Relaxed structures: Im-3m Li(100) on P213 PtAl(100)

2 cells of Li(100) on 1 of PtAl(100), with [011] along [010]; the film is strained by −0.9% and −0.9% in the plane and +1.7% along its normal. The learned potential PET-MAD placed the film on the substrate, for up to three pairs of terminations. DFT then relaxed up to 6 Å on each side of the interface, with the rest of the substrate held and the rest of the film rigid, and the same atoms of each slab alone.

The interface (Al10Li14Pt10), relaxed in r2SCAN+rVV10:
34
Lattice="4.8691 0 0 0 4.8691 0 0 0 35.84" pbc="T T F"
Al 4.382 1.974 6.987
Pt 1.983 2.855 7.036
Al 2.015 0.453 7.722
Pt 4.454 4.41 7.812
Al 2.918 2.905 9.348
Pt 0.466 1.947 9.408
Al 0.457 4.391 10.246
Pt 2.888 0.461 10.26
Al 4.411 1.976 11.774
Pt 1.972 2.897 11.77
Al 1.963 0.454 12.676
Pt 4.397 4.407 12.662
Pt 0.446 1.983 14.184
Al 2.876 2.912 14.212
Pt 2.908 0.466 15.089
Al 0.457 4.434 15.128
Al 4.362 2.044 16.622
Pt 1.915 2.91 16.636
Al 2.022 0.459 17.517
Pt 4.446 4.499 17.641
Li 0.471 1.978 18.965
Li 2.871 3.052 18.98
Li 0.693 4.265 20.048
Li 3.243 0.749 20.19
Li 0.949 1.524 21.933
Li 3.333 3.456 21.925
Li 3.377 1.28 23.755
Li 0.943 3.715 23.755
Li 0.94 1.283 25.467
Li 3.375 3.717 25.467
Li 3.374 1.288 27.18
Li 0.939 3.722 27.18
Li 0.936 1.29 29.059
Li 3.37 3.724 29.059

The strained slab of Im-3m Li(100) alone (Li14), relaxed in r2SCAN+rVV10:
14
Lattice="4.8691 0 0 0 4.8691 0 0 0 24" pbc="T T F"
Li 0.934 1.222 6.527
Li 3.369 3.656 6.526
Li 3.371 1.22 8.399
Li 0.935 3.655 8.399
Li 0.938 1.219 10.18
Li 3.372 3.653 10.179
Li 3.374 1.217 11.981
Li 0.94 3.652 11.981
Li 0.937 1.22 13.693
Li 3.372 3.655 13.693
Li 3.371 1.225 15.406
Li 0.936 3.659 15.406
Li 0.932 1.227 17.285
Li 3.367 3.662 17.285
